Relaxed point defects in TiV2C2 (Immm)

Each is one defect in a periodic cell, named by the atoms that it adds and removes. Nearby atoms may have rearranged, and its site needn't be the most stable one. Unless it was free, the lattice is the bulk crystal's, which may come from another functional.

One interstitial Be atom (BeC30Ti15V30), relaxed in r2SCAN with the lattice free:
76
Lattice="0 0 9.2278 -7.4882 -6.0336 -4.6139 7.4882 -6.0336 4.6139" pbc="T T T"
C -5.99 -6.016 -3.052
V -7.486 -6.034 -1.716
V -4.491 -6.05 -1.731
C -4.489 -8.056 -1.506
C -4.483 -4.036 -1.498
Ti 0.002 -11.896 0.019
Ti -2.985 -8.056 0.019
Ti 0.002 -8.056 0.019
Ti 0.002 -4.217 0.019
Ti -2.985 -4.046 0.019
Be 0.002 -2.023 0.019
C -4.489 -8.056 1.545
C -4.483 -4.036 1.537
C -1.498 -8.056 1.551
C 1.502 -8.056 1.551
C -1.495 -4.062 1.562
C 1.499 -4.062 1.562
V -1.475 -2.023 1.75
V 1.479 -2.023 1.75
V -1.504 -10.048 1.791
V 1.508 -10.048 1.791
V -1.504 -6.064 1.791
V 1.508 -6.064 1.791
V -7.486 -6.034 1.755
V -4.491 -6.05 1.769
V -3.008 -8.056 2.891
V 0.002 -8.056 2.892
V 3.012 -8.056 2.891
V -2.993 -4.029 2.883
V 0.002 -4.045 2.898
V 2.997 -4.029 2.883
C 0.002 -10.06 3.117
C 0.002 -6.052 3.117
C -5.99 -6.016 3.09
C -3.001 -6.043 3.116
C 3.005 -6.043 3.116
C 0.002 -2.023 3.107
Ti -1.501 -10.076 4.633
Ti 1.505 -10.076 4.633
Ti -4.5 -6.033 4.633
Ti -1.501 -6.036 4.633
Ti 1.505 -6.036 4.633
Ti 4.503 -6.033 4.633
Ti -1.498 -2.023 4.633
Ti 1.502 -2.023 4.633
C 0.002 -10.06 6.149
C 0.002 -6.052 6.149
C -3.001 -6.043 6.151
C 3.005 -6.043 6.151
C 5.993 -6.016 6.176
C 0.002 -2.023 6.159
V -3.008 -8.056 6.375
V 0.002 -8.056 6.374
V 3.012 -8.056 6.375
V -2.993 -4.029 6.383
V 0.002 -4.045 6.369
V 2.997 -4.029 6.383
V -1.504 -10.048 7.475
V 1.508 -10.048 7.475
V -1.504 -6.064 7.475
V 1.508 -6.064 7.475
V 4.495 -6.05 7.497
V -1.475 -2.023 7.517
V 1.479 -2.023 7.517
C -1.498 -8.056 7.715
C 1.502 -8.056 7.715
C 4.493 -8.056 7.722
C -1.495 -4.062 7.704
C 1.499 -4.062 7.704
C 4.487 -4.036 7.73
Ti 2.989 -8.056 9.247
Ti 2.989 -4.046 9.247
C 4.493 -8.056 10.773
C 4.487 -4.036 10.765
V 4.495 -6.05 10.997
C 5.993 -6.016 12.318
